Relaxed crystal structures

BaMnGe (Amm2), relaxed in r2SCAN:
{"group": "Amm2", "cell": {"a": 4.654, "b": 4.498, "c": 23.559}, "sites": [["Mn", "2b", 0.5, 0, 0], ["Mn", "2a", 0, 0, 0.5001], ["Mn", "2a", 0, 0, 0.1726], ["Ge", "2a", 0, 0, 0.0591], ["Ge", "2b", 0.5, 0, 0.4391], ["Ge", "2a", 0, 0, 0.7295], ["Ba", "2b", 0.5, 0, 0.6135], ["Ba", "2a", 0, 0, 0.8913], ["Ba", "2b", 0.5, 0, 0.2783]]}

SrMnGe (Amm2), relaxed in r2SCAN:
{"group": "Amm2", "cell": {"a": 4.46, "b": 4.373, "c": 22.687}, "sites": [["Mn", "2b", 0.5, 0, 0.0003], ["Mn", "2a", 0, 0, 0.5], ["Mn", "2a", 0, 0, 0.1768], ["Ge", "2a", 0, 0, 0.063], ["Ge", "2b", 0.5, 0, 0.4341], ["Ge", "2a", 0, 0, 0.7368], ["Sr", "2b", 0.5, 0, 0.6179], ["Sr", "2a", 0, 0, 0.8912], ["Sr", "2b", 0.5, 0, 0.2797]]}

CaMnGe (Amm2), relaxed in r2SCAN:
{"group": "Amm2", "cell": {"a": 4.243, "b": 4.231, "c": 21.918}, "sites": [["Mn", "2b", 0.5, 0, 0.0002], ["Mn", "2a", 0, 0, 0.5], ["Mn", "2a", 0, 0, 0.1815], ["Ge", "2a", 0, 0, 0.0677], ["Ge", "2b", 0.5, 0, 0.4288], ["Ge", "2a", 0, 0, 0.7435], ["Ca", "2b", 0.5, 0, 0.6227], ["Ca", "2a", 0, 0, 0.8902], ["Ca", "2b", 0.5, 0, 0.2823]]}
